Relaxed crystal structures

Ca6VO8 (Fm-3m), relaxed in HSE06:
{"group": "Fm-3m", "cell": {"a": 9.393}, "sites": [["Ca", "24d", 0, 0.25, 0.25], ["V", "4a", 0, 0, 0], ["O", "8c", 0.25, 0.25, 0.25], ["O", "24e", 0.2109, 0, 0]]}

Cd6MnO8 (Fm-3m), relaxed in HSE06:
{"group": "Fm-3m", "cell": {"a": 9.254}, "sites": [["Cd", "24d", 0, 0.25, 0.25], ["Mn", "4a", 0, 0, 0], ["O", "8c", 0.25, 0.25, 0.25], ["O", "24e", 0.2085, 0, 0]]}

Mg6VO8 (Fm-3m), relaxed in HSE06:
{"group": "Fm-3m", "cell": {"a": 8.393}, "sites": [["Mg", "24d", 0, 0.25, 0.25], ["V", "4a", 0, 0, 0], ["O", "8c", 0.25, 0.25, 0.25], ["O", "24e", 0.2294, 0, 0]]}

Ni6MnO8 (Fm-3m), relaxed in HSE06:
{"group": "Fm-3m", "cell": {"a": 8.319}, "sites": [["Ni", "24d", 0, 0.25, 0.25], ["Mn", "4a", 0, 0, 0], ["O", "8c", 0.25, 0.25, 0.25], ["O", "24e", 0.2272, 0, 0]]}
